Y6Sb3TeSe2 (C2/m)

This crystal was derived from Y2SbTe (P4/mmm; itself a constructed crystal) by replacing 66.7% of the Te by Se in an ordered pattern.

How was it computed?
The geometry is from r2SCAN (our DFT code, 500 eV cutoff) under symmetry constraints. Values from PBEsol (our DFT code), the machine-learned potential MACE-MPA-0 and OFR2 (VASP) follow a separate relaxation.

Computing times, on virtual CPUs of a shared AMD EPYC server
Method | k-points | One run
r2SCAN (our DFT code) | 6×6×4 | 1.9 min on 1 CPU
PBEsol (our DFT code) | 6×6×4 | 78 s on 1 CPU
OFR2 (VASP) | 6×6×4 | not given
MACE-MPA-0 | n/a | under 1 s on 1 CPU
One run is the wall time to compute the 12-atom cell from scratch, at fixed geometry with those k-points, plus any analysis of its bands, orbitals and charges, which differs between methods.

OFR2 is an orbital-free form of r2SCAN, made for metals, which takes the density's Laplacian in place of the kinetic energy density. The density of states is a broadened average over interpolated bands, and can be 20% or more from the value at the Fermi level itself.

What does the calculation predict?
Property | r2SCAN | PBEsol | MACE-MPA-0 | OFR2
Formation energy (eV/atom) | −1.657 | −1.465 | −1.413 | −1.553
Volume per atom (Å³) | 27.87 | 26.75 | 27.99 | 26.98
Bulk modulus (GPa) | n/a | 72 | 60 | n/a
Density of states within 0.4 eV of E_F (states/eV per atom) | 0.38 | 0.38 | n/a | 0.39
Shear modulus (GPa) | n/a | 41 | 35 | n/a
Debye temperature from elasticity (K) | n/a | 285 | 266 | n/a

It has no band gap in r2SCAN, and the states at the Fermi level are mainly Y d.

What is known of its stability?
At 0 K, r2SCAN finds no imaginary vibration at the zone centre.

Where are the atoms?
The crystal is monoclinic (C2/m). Its primitive cell in extended XYZ format, in Å:
12
Lattice="4.2893 -4.2893 0 -4.2908 -0.0015 -6.056 4.2917 4.2917 -6.0557" pbc="T T T"
Y 0 0 0
Y 0.083 0.083 -6.056
Y 4.207 -0.082 -6.055
Y 2.145 -2.144 -3.148
Y 2.146 2.146 -3.028
Y 2.145 2.145 -8.964
Sb 4.29 0.001 -9.078
Sb 0 0 -3.034
Sb 4.29 0.001 -3.028
Se 2.129 -2.16 -6.09
Se 2.161 2.161 -6.022
Te 2.145 -2.145 0